Relaxed point defects in GeZr2Al5 (Cmmm)

Each is one defect in a periodic cell, named by the atoms that it adds and removes. Nearby atoms may have rearranged, and its site needn't be the most stable one. Unless it was free, the lattice is the bulk crystal's, which may come from another functional.

One Zr vacancy (Al30Ge6Zr11), relaxed in PBEsol:
47
Lattice="4.5147 8.2587 0 -9.0295 0 5.509 18.059 0 0" pbc="T T T"
Zr 4.515 0 0
Zr 13.544 0 0
Zr 9.03 2.742 0.006
Ge 4.51 2.752 0.005
Zr 13.544 5.517 0.006
Ge 18.064 5.507 0.005
Ge 0 0 0.128
Al 2.241 1.387 1.363
Al 6.77 1.374 1.397
Al 11.287 1.375 1.398
Al 15.817 1.39 1.363
Al 2.257 4.129 1.396
Al 6.762 4.123 1.389
Al 11.287 4.129 1.383
Al 15.811 4.136 1.389
Al 2.274 6.872 1.363
Al 6.757 6.869 1.363
Al 11.286 6.884 1.398
Al 15.804 6.884 1.397
Al 4.394 0.016 2.755
Zr 9.029 0 2.755
Al -0.006 2.556 2.755
Al 9.038 2.745 2.755
Zr 13.565 2.749 2.755
Zr 4.498 2.791 2.755
Zr 0.016 5.467 2.755
Zr 9.009 5.509 2.755
Al 13.536 5.514 2.755
Al 4.521 5.702 2.755
Al 0.121 8.243 2.755
Al -2.242 1.39 4.146
Al 2.241 1.387 4.146
Al 6.77 1.374 4.112
Al 11.287 1.375 4.111
Al -2.248 4.136 4.12
Al 2.257 4.129 4.113
Al 6.762 4.123 4.12
Al 11.287 4.129 4.126
Al -2.255 6.884 4.112
Al 2.274 6.872 4.146
Al 6.757 6.869 4.146
Al 11.286 6.884 4.111
Ge 0 0 5.381
Zr 9.03 2.742 5.503
Ge 4.51 2.752 5.504
Zr -4.515 5.517 5.503
Ge 0.005 5.507 5.504

One Al vacancy (Al29Ge6Zr12), relaxed in PBEsol:
47
Lattice="4.5147 8.2587 0 -9.0295 0 5.509 18.059 0 0" pbc="T T T"
Ge 0.269 0.041 0.048
Ge 9.054 0.011 0.01
Ge 4.246 2.712 0.048
Ge 13.52 2.742 0.01
Ge 9.01 5.503 0.003
Zr 13.544 5.506 0.001
Ge 18.079 5.508 0.003
Al 6.769 1.388 1.378
Al 11.287 1.376 1.368
Al 15.805 1.365 1.378
Al 2.246 4.053 1.403
Al 11.285 4.131 1.388
Al 15.804 4.124 1.386
Al 6.749 4.155 1.374
Al 2.281 6.856 1.374
Al 11.284 6.887 1.386
Al 15.804 6.88 1.388
Al 6.783 6.958 1.403
Al -4.496 0.004 2.747
Al 4.445 0.011 2.742
Al 0.07 2.742 2.742
Al 9.011 2.749 2.747
Al 4.515 5.506 2.747
Zr 4.538 2.761 2.771
Zr 13.549 2.76 2.768
Zr 0.004 5.503 2.759
Zr 9.026 5.509 2.759
Al 13.544 5.506 2.76
Zr 4.492 8.251 2.771
Zr 13.54 8.252 2.768
Al 2.257 1.376 4.002
Al -2.269 1.384 4.131
Al 6.784 1.369 4.131
Al 11.287 1.376 4.133
Al -2.268 4.123 4.129
Al 2.265 4.112 4.116
Al 6.77 4.133 4.126
Al 11.272 4.127 4.134
Al -2.242 6.884 4.134
Al 2.26 6.878 4.126
Al 6.765 6.9 4.116
Al 11.297 6.889 4.129
Zr -0.004 2.76 5.499
Zr 9.006 2.767 5.498
Zr -4.515 5.506 5.504
Zr 0.023 8.244 5.498
Zr 9.033 8.251 5.499

One Ge vacancy (Al30Ge5Zr12), relaxed in PBEsol:
47
Lattice="4.5147 8.2587 0 -9.0295 0 5.509 18.059 0 0" pbc="T T T"
Ge 9.029 0 0
Zr 13.568 0.005 0
Ge 4.482 2.731 0
Zr 9.032 2.747 0
Ge 13.586 2.749 0
Zr 18.059 2.825 0
Zr 4.514 5.434 0
Ge 8.988 5.51 0
Zr 13.542 5.512 0
Ge 18.092 5.528 0
Zr 9.006 8.253 0
Al 2.191 1.364 1.375
Al 6.765 1.38 1.387
Al 11.293 1.38 1.386
Al 15.868 1.366 1.373
Al 2.257 4.129 1.393
Al 6.766 4.127 1.386
Al 11.287 4.129 1.38
Al 15.808 4.131 1.386
Al 2.323 6.895 1.375
Al 6.705 6.893 1.373
Al 11.28 6.878 1.386
Al 15.808 6.878 1.387
Zr 9.029 0 2.684
Al 0 2.731 2.729
Zr 13.545 2.761 2.747
Al 4.514 5.527 2.729
Zr 9.029 5.497 2.747
Al -4.515 0 2.755
Zr 0 0 2.825
Al 4.515 0 2.755
Al 9.03 2.731 2.78
Zr 4.515 2.761 2.762
Zr -0.001 5.497 2.762
Al 13.544 5.527 2.78
Al -2.264 1.38 4.122
Al 2.264 1.38 4.123
Al 6.839 1.366 4.136
Al 11.221 1.364 4.134
Al -2.264 4.127 4.123
Al 2.257 4.129 4.129
Al 6.778 4.131 4.123
Al 11.287 4.129 4.116
Al -2.324 6.893 4.136
Al 2.251 6.878 4.123
Al 6.779 6.878 4.122
Al 11.353 6.895 4.134
